Relaxed structures: Ag(111) on In2O3(11−20) (corundum structure)

The metal film is strained to fit the substrate, and the learned potential PET-MAD placed it. DFT then relaxed the substrate's upper half and the film's two nearest planes, with the rest of the film rigid.

The interface (72 Ag, 36 In and 54 O atoms), relaxed in r2SCAN+rVV10:
162
Lattice="0.3972 5.7646 0 -23.9264 0 0 0 0 27.5247" pbc="T T F"
O -18.61 5.707 5.5
O -10.635 5.707 5.5
O -2.659 5.707 5.5
O -20.64 2.638 5.596
O -12.665 2.638 5.596
O -4.689 2.638 5.596
O -23.282 3.884 5.654
O -15.307 3.884 5.654
O -7.332 3.884 5.654
In -20.337 4.58 6.22
In -12.362 4.58 6.22
In -4.387 4.58 6.22
In -22.642 2.103 6.447
In -14.667 2.103 6.447
In -6.691 2.103 6.447
In -16.84 4.919 6.415
In -8.864 4.919 6.415
In -0.889 4.919 6.415
In -18.914 1.767 6.477
In -10.938 1.767 6.477
In -2.963 1.767 6.477
O -16.727 1.328 6.888
O -8.752 1.328 6.888
O -0.776 1.328 6.888
O -18.612 3.71 7.247
O -10.637 3.71 7.247
O -2.661 3.71 7.247
O -21.803 0.238 7.271
O -13.828 0.238 7.271
O -5.853 0.238 7.271
O -21.724 2.942 8.182
O -13.749 2.942 8.182
O -5.773 2.942 8.182
O -19.061 0.86 8.458
O -11.086 0.86 8.458
O -3.111 0.86 8.458
O -16.449 4.892 8.562
O -8.473 4.892 8.562
O -0.498 4.892 8.562
In -20.991 1.238 9.194
In -17.003 1.238 9.194
In -13.016 1.238 9.194
In -9.028 1.238 9.194
In -5.04 1.238 9.194
In -1.052 1.238 9.194
In -22.477 4.527 9.194
In -18.489 4.527 9.194
In -14.502 4.527 9.194
In -10.514 4.527 9.194
In -6.526 4.527 9.194
In -2.538 4.527 9.194
O -23.023 0.89 9.836
O -15.053 0.883 9.852
O -7.078 0.898 9.851
O -4.471 4.874 9.949
O -12.443 4.849 9.97
O -20.417 4.874 9.96
O -17.703 2.847 10.224
O -9.67 2.871 10.203
O -1.72 2.865 10.205
O -17.63 5.601 11.066
O -9.677 5.6 11.091
O -1.69 5.614 11.053
O -12.861 1.846 11.248
O -20.804 1.942 11.193
O -4.859 1.923 11.204
O -22.76 4.405 11.449
O -14.801 4.352 11.421
O -6.817 4.405 11.436
In -22.672 0.806 11.929
In -6.72 0.809 11.944
In -16.84 3.733 11.936
In -8.863 3.74 11.946
In -12.661 3.843 11.866
In -0.883 3.765 11.926
In -20.632 3.908 11.882
In -4.687 3.904 11.862
In -14.736 0.747 11.959
In -19.111 1.093 12.324
In -11.192 0.991 12.43
In -3.158 1.089 12.35
O -10.841 3.117 12.746
O -2.865 3.191 12.747
O -16.143 1.931 12.836
O -0.185 1.955 12.763
O -18.817 3.199 12.819
O -8.013 2.045 12.923
O -20.57 5.726 12.912
O -4.648 5.699 12.949
O -12.708 5.605 13.031
Ag -18.465 4.383 14.927
Ag -8.148 0.896 14.972
Ag -0.062 1.844 15.005
Ag -10.688 2.567 15.029
Ag -15.867 2.804 14.967
Ag -2.622 3.45 15.021
Ag -7.859 3.786 14.957
Ag -13.258 4.167 15.02
Ag 0.1 4.726 14.994
Ag -10.348 5.428 14.975
Ag -15.859 5.682 14.957
Ag -21.481 0.203 15.105
Ag -2.754 0.537 15.067
Ag -13.356 1.276 15.055
Ag -18.728 1.482 15.089
Ag -5.331 2.164 15.055
Ag -21.291 3.093 15.059
Ag -5.205 5.042 15.069
Ag -23.169 0.343 17.294
Ag -4.51 0.665 17.31
Ag -9.814 1.031 17.286
Ag -15.114 1.274 17.268
Ag -20.42 1.609 17.321
Ag -1.764 1.95 17.298
Ag -7.078 2.272 17.274
Ag -12.371 2.624 17.292
Ag -17.631 2.887 17.27
Ag -22.978 3.222 17.29
Ag -4.319 3.554 17.3
Ag -9.6 3.893 17.271
Ag -14.932 4.174 17.262
Ag -20.163 4.472 17.291
Ag -1.583 4.804 17.301
Ag -6.891 5.171 17.273
Ag -12.123 5.48 17.286
Ag -17.469 5.747 17.29
Ag -19.559 0.128 19.555
Ag -0.927 0.448 19.555
Ag -6.222 0.769 19.555
Ag -11.517 1.089 19.555
Ag -16.812 1.409 19.555
Ag -22.107 1.729 19.555
Ag -3.475 2.05 19.555
Ag -8.77 2.37 19.555
Ag -14.065 2.69 19.555
Ag -19.36 3.01 19.555
Ag -0.729 3.331 19.555
Ag -6.024 3.651 19.555
Ag -11.318 3.971 19.555
Ag -16.613 4.291 19.555
Ag -21.908 4.612 19.555
Ag -3.277 4.932 19.555
Ag -8.572 5.252 19.555
Ag -13.867 5.572 19.555
Ag -21.324 0.235 21.908
Ag -2.692 0.555 21.908
Ag -7.987 0.875 21.908
Ag -13.282 1.196 21.908
Ag -18.577 1.516 21.908
Ag 0.055 1.836 21.908
Ag -5.24 2.156 21.908
Ag -10.535 2.477 21.908
Ag -15.83 2.797 21.908
Ag -21.125 3.117 21.908
Ag -2.494 3.437 21.908
Ag -7.788 3.757 21.908
Ag -13.083 4.078 21.908
Ag -18.378 4.398 21.908
Ag 0.253 4.718 21.908
Ag -5.042 5.038 21.908
Ag -10.337 5.359 21.908
Ag -15.632 5.679 21.908

The substrate's slab alone (36 In and 54 O atoms), relaxed in r2SCAN+rVV10:
90
Lattice="0.3972 5.7646 0 -23.9264 0 0 0 0 27.5247" pbc="T T F"
O -18.61 5.707 5.5
O -10.635 5.707 5.5
O -2.659 5.707 5.5
O -20.64 2.638 5.596
O -12.665 2.638 5.596
O -4.689 2.638 5.596
O -23.282 3.884 5.654
O -15.307 3.884 5.654
O -7.332 3.884 5.654
In -20.337 4.58 6.22
In -12.362 4.58 6.22
In -4.387 4.58 6.22
In -22.642 2.103 6.447
In -14.667 2.103 6.447
In -6.691 2.103 6.447
In -16.84 4.919 6.415
In -8.864 4.919 6.415
In -0.889 4.919 6.415
In -18.914 1.767 6.477
In -10.938 1.767 6.477
In -2.963 1.767 6.477
O -16.727 1.328 6.888
O -8.752 1.328 6.888
O -0.776 1.328 6.888
O -18.612 3.71 7.247
O -10.637 3.71 7.247
O -2.661 3.71 7.247
O -21.803 0.238 7.271
O -13.828 0.238 7.271
O -5.853 0.238 7.271
O -21.724 2.942 8.182
O -13.749 2.942 8.182
O -5.773 2.942 8.182
O -19.061 0.86 8.458
O -11.086 0.86 8.458
O -3.111 0.86 8.458
O -16.449 4.892 8.562
O -8.473 4.892 8.562
O -0.498 4.892 8.562
In -20.991 1.238 9.194
In -17.003 1.238 9.194
In -13.016 1.238 9.194
In -9.028 1.238 9.194
In -5.04 1.238 9.194
In -1.052 1.238 9.194
In -22.477 4.527 9.194
In -18.489 4.527 9.194
In -14.502 4.527 9.194
In -10.514 4.527 9.194
In -6.526 4.527 9.194
In -2.538 4.527 9.194
O -23.031 0.871 9.828
O -15.056 0.871 9.828
O -7.08 0.871 9.828
O -20.419 4.905 9.93
O -12.443 4.905 9.93
O -4.468 4.905 9.93
O -17.757 2.821 10.206
O -9.781 2.821 10.206
O -1.806 2.821 10.206
O -20.866 2.052 11.144
O -12.891 2.052 11.144
O -4.915 2.052 11.144
O -17.675 5.522 11.12
O -9.7 5.522 11.12
O -1.724 5.522 11.12
O -22.751 4.433 11.499
O -14.776 4.433 11.499
O -6.8 4.433 11.499
In -16.832 3.656 11.939
In -8.857 3.656 11.939
In -0.881 3.656 11.939
In -20.562 3.996 11.91
In -12.586 3.996 11.91
In -4.611 3.996 11.91
In -22.638 0.841 11.974
In -14.662 0.841 11.974
In -6.687 0.841 11.974
In -19.138 1.181 12.169
In -11.163 1.181 12.169
In -3.188 1.181 12.169
O -16.196 1.876 12.737
O -8.22 1.876 12.737
O -0.245 1.876 12.737
O -18.836 3.124 12.794
O -10.861 3.124 12.794
O -2.885 3.124 12.794
O -20.867 0.055 12.889
O -12.892 0.055 12.889
O -4.916 0.055 12.889

The strained film alone (72 Ag atoms), relaxed in r2SCAN+rVV10:
72
Lattice="0.3972 5.7646 0 -23.9264 0 0 0 0 27.5247" pbc="T T F"
Ag -21.644 0.276 15.267
Ag -3.013 0.596 15.267
Ag -8.307 0.916 15.267
Ag -13.602 1.236 15.267
Ag -18.897 1.557 15.267
Ag -0.266 1.877 15.267
Ag -5.561 2.197 15.267
Ag -10.856 2.517 15.267
Ag -16.15 2.838 15.267
Ag -21.445 3.158 15.267
Ag -2.814 3.478 15.267
Ag -8.109 3.799 15.267
Ag -13.404 4.119 15.267
Ag -18.699 4.439 15.267
Ag -0.067 4.759 15.267
Ag -5.362 5.08 15.267
Ag -10.657 5.4 15.267
Ag -15.952 5.72 15.267
Ag -18.046 0.046 17.536
Ag -23.341 0.366 17.536
Ag -4.71 0.687 17.536
Ag -10.005 1.007 17.536
Ag -15.3 1.327 17.536
Ag -20.594 1.647 17.536
Ag -1.963 1.968 17.536
Ag -7.258 2.288 17.536
Ag -12.553 2.608 17.536
Ag -17.848 2.928 17.536
Ag -23.143 3.249 17.536
Ag -4.511 3.569 17.536
Ag -9.806 3.889 17.536
Ag -15.101 4.209 17.536
Ag -20.396 4.53 17.536
Ag -1.764 4.85 17.536
Ag -7.059 5.17 17.536
Ag -12.354 5.49 17.536
Ag -19.737 0.149 19.796
Ag -1.106 0.469 19.796
Ag -6.401 0.79 19.796
Ag -11.695 1.11 19.796
Ag -16.99 1.43 19.796
Ag -22.285 1.75 19.796
Ag -3.654 2.071 19.796
Ag -8.949 2.391 19.796
Ag -14.244 2.711 19.796
Ag -19.539 3.031 19.796
Ag -0.907 3.352 19.796
Ag -6.202 3.672 19.796
Ag -11.497 3.992 19.796
Ag -16.792 4.312 19.796
Ag -22.087 4.633 19.796
Ag -3.455 4.953 19.796
Ag -8.75 5.273 19.796
Ag -14.045 5.593 19.796
Ag -21.502 0.256 22.149
Ag -2.871 0.576 22.149
Ag -8.166 0.896 22.149
Ag -13.46 1.217 22.149
Ag -18.755 1.537 22.149
Ag -0.124 1.857 22.149
Ag -5.419 2.177 22.149
Ag -10.714 2.498 22.149
Ag -16.009 2.818 22.149
Ag -21.304 3.138 22.149
Ag -2.672 3.458 22.149
Ag -7.967 3.779 22.149
Ag -13.262 4.099 22.149
Ag -18.557 4.419 22.149
Ag 0.075 4.739 22.149
Ag -5.22 5.059 22.149
Ag -10.515 5.38 22.149
Ag -15.81 5.7 22.149
